Relaxed surfaces of CsDyW2O8 (Pccm)

Miller indices refer to the conventional cell with roughly a = 9.5 Å, b = 5.0 Å, c = 8.0 Å. A slab's termination, or an adsorbate's site, needn't be the most stable one. Unless it was free, the lattice is the bulk crystal's, which may come from another functional.

A (100) slab (8 Cs, 8 Dy, 64 O and 16 W atoms), relaxed in r2SCAN+rVV10 with the first 52 atoms held:
96
Lattice="7.8824 0 0 0 10.1 0 0 0 35.4379" pbc="T T F"
Dy 1.971 0 12.954
Dy 5.912 0 12.954
Dy 1.971 5.05 12.954
Dy 5.912 5.05 12.954
O 3.941 1.273 13.539
O 0 3.777 13.539
O 3.941 6.323 13.539
O 0 8.827 13.539
O 1.411 1.314 14.741
O 6.472 1.314 14.741
O 2.53 3.736 14.741
O 5.352 3.736 14.741
O 1.411 6.364 14.741
O 6.472 6.364 14.741
O 2.53 8.786 14.741
O 5.352 8.786 14.741
W 0 2.418 14.8
W 3.941 2.632 14.8
W 0 7.468 14.8
W 3.941 7.682 14.8
O 3.941 1.928 16.386
O 0 3.122 16.386
O 3.941 6.978 16.386
O 0 8.172 16.386
Cs 1.971 0 17.719
Cs 5.912 0 17.719
Cs 1.971 5.05 17.719
Cs 5.912 5.05 17.719
O 0 1.928 19.052
O 3.941 3.122 19.052
O 0 6.978 19.052
O 3.941 8.172 19.052
W 3.941 2.418 20.638
W 0 2.632 20.638
W 3.941 7.468 20.638
W 0 7.682 20.638
O 2.53 1.314 20.697
O 5.352 1.314 20.697
O 1.411 3.736 20.697
O 6.472 3.736 20.697
O 2.53 6.364 20.697
O 5.352 6.364 20.697
O 1.411 8.786 20.697
O 6.472 8.786 20.697
O 0 1.273 21.899
O 3.941 3.777 21.899
O 0 6.323 21.899
O 3.941 8.827 21.899
Dy 1.971 0 22.483
Dy 5.912 0 22.483
Dy 1.971 5.05 22.483
Dy 5.912 5.05 22.483
Cs 5.912 0 8.558
Cs 1.971 5.05 8.558
O 7.863 2.025 9.465
O 3.922 3.025 9.465
O 0.019 7.075 9.465
O 3.96 8.075 9.465
W 3.935 2.414 11.089
W 7.876 2.636 11.089
W 3.948 7.464 11.089
W 0.007 7.686 11.089
O 5.293 1.247 11.151
O 2.476 1.395 11.224
O 6.418 3.655 11.224
O 1.352 3.803 11.151
O 2.589 6.297 11.151
O 5.406 6.445 11.224
O 1.465 8.705 11.224
O 6.531 8.853 11.151
O 7.869 1.258 12.331
O 3.928 3.792 12.331
O 0.013 6.308 12.331
O 3.955 8.842 12.331
O 3.928 1.258 23.107
O 7.869 3.792 23.107
O 3.955 6.308 23.107
O 0.013 8.842 23.107
O 6.418 1.395 24.214
O 2.476 3.655 24.214
O 1.465 6.445 24.214
O 5.406 8.705 24.214
O 1.352 1.247 24.287
W 7.876 2.414 24.349
W 3.935 2.636 24.349
O 5.293 3.803 24.287
O 6.531 6.297 24.287
W 0.007 7.464 24.349
W 3.948 7.686 24.349
O 2.589 8.853 24.287
O 3.922 2.025 25.973
O 7.863 3.025 25.973
O 3.96 7.075 25.973
O 0.019 8.075 25.973
Cs 1.971 0 26.88
Cs 5.912 5.05 26.88

A (100) slab (12 Cs, 12 Dy, 96 O and 24 W atoms), relaxed in r2SCAN+rVV10 with the first 52 atoms held:
144
Lattice="7.8824 0 0 0 10.1 0 0 0 44.9669" pbc="T T F"
Cs 1.971 0 17.719
Cs 5.912 0 17.719
Cs 1.971 5.05 17.719
Cs 5.912 5.05 17.719
O 0 1.928 19.052
O 3.941 3.122 19.052
O 0 6.978 19.052
O 3.941 8.172 19.052
W 3.941 2.418 20.638
W 0 2.632 20.638
W 3.941 7.468 20.638
W 0 7.682 20.638
O 2.53 1.314 20.697
O 5.352 1.314 20.697
O 1.411 3.736 20.697
O 6.472 3.736 20.697
O 2.53 6.364 20.697
O 5.352 6.364 20.697
O 1.411 8.786 20.697
O 6.472 8.786 20.697
O 0 1.273 21.899
O 3.941 3.777 21.899
O 0 6.323 21.899
O 3.941 8.827 21.899
Dy 1.971 0 22.483
Dy 5.912 0 22.483
Dy 1.971 5.05 22.483
Dy 5.912 5.05 22.483
O 3.941 1.273 23.068
O 0 3.777 23.068
O 3.941 6.323 23.068
O 0 8.827 23.068
O 1.411 1.314 24.27
O 6.472 1.314 24.27
W 0 2.418 24.329
W 3.941 2.632 24.329
O 2.53 3.736 24.27
O 5.352 3.736 24.27
O 1.411 6.364 24.27
O 6.472 6.364 24.27
W 0 7.468 24.329
W 3.941 7.682 24.329
O 2.53 8.786 24.27
O 5.352 8.786 24.27
O 3.941 1.928 25.915
O 0 3.122 25.915
O 3.941 6.978 25.915
O 0 8.172 25.915
Cs 1.971 0 27.248
Cs 5.912 0 27.248
Cs 1.971 5.05 27.248
Cs 5.912 5.05 27.248
Cs 5.912 0 8.559
Cs 1.971 5.05 8.559
O 7.869 2.029 9.454
O 3.928 3.021 9.454
O 0.013 7.079 9.454
O 3.954 8.071 9.454
W 3.939 2.417 11.082
W 7.88 2.633 11.082
W 3.944 7.467 11.082
W 0.002 7.683 11.082
O 5.295 1.249 11.157
O 2.482 1.397 11.222
O 6.423 3.653 11.222
O 1.354 3.801 11.157
O 2.588 6.299 11.157
O 5.4 6.447 11.222
O 1.459 8.703 11.222
O 6.529 8.851 11.157
O 7.871 1.254 12.319
O 3.929 3.796 12.319
O 0.012 6.304 12.319
O 3.953 8.846 12.319
Dy 1.971 0 12.945
Dy 5.912 5.05 12.945
Dy 5.912 0 12.964
Dy 1.971 5.05 12.964
O 3.948 1.268 13.555
O 0.006 3.782 13.555
O 3.935 6.318 13.555
O 7.876 8.832 13.555
O 1.403 1.311 14.729
O 6.474 1.325 14.735
O 2.533 3.725 14.735
O 5.345 3.739 14.729
O 1.408 6.375 14.735
O 6.479 6.361 14.729
O 2.538 8.789 14.729
O 5.349 8.775 14.735
W 0.004 2.425 14.808
W 3.945 2.625 14.808
W 7.878 7.475 14.808
W 3.937 7.675 14.808
O 3.947 1.935 16.397
O 0.006 3.115 16.397
O 3.935 6.985 16.397
O 7.877 8.165 16.397
O 0.006 1.935 28.57
O 3.947 3.115 28.57
O 7.877 6.985 28.57
O 3.935 8.165 28.57
O 2.533 1.325 30.232
O 5.345 1.311 30.238
W 3.945 2.425 30.159
W 0.004 2.625 30.159
O 1.403 3.739 30.238
O 6.474 3.725 30.232
O 2.538 6.361 30.238
O 5.349 6.375 30.232
W 3.937 7.475 30.159
W 7.878 7.675 30.159
O 1.408 8.775 30.232
O 6.479 8.789 30.238
O 0.006 1.268 31.412
O 3.948 3.782 31.412
O 7.876 6.318 31.412
O 3.935 8.832 31.412
Dy 1.971 0 32.003
Dy 5.912 0 32.022
Dy 1.971 5.05 32.022
Dy 5.912 5.05 32.003
O 3.929 1.254 32.647
O 7.871 3.796 32.647
O 3.953 6.304 32.647
O 0.012 8.846 32.647
O 6.423 1.397 33.744
O 2.482 3.653 33.744
O 1.459 6.447 33.744
O 5.4 8.703 33.744
O 1.354 1.249 33.81
O 5.295 3.801 33.81
O 6.529 6.299 33.81
O 2.588 8.851 33.81
W 7.88 2.417 33.885
W 3.939 2.633 33.885
W 0.002 7.467 33.885
W 3.944 7.683 33.885
O 3.928 2.029 35.513
O 7.869 3.021 35.513
O 3.954 7.079 35.513
O 0.013 8.071 35.513
Cs 1.971 0 36.408
Cs 5.912 5.05 36.408
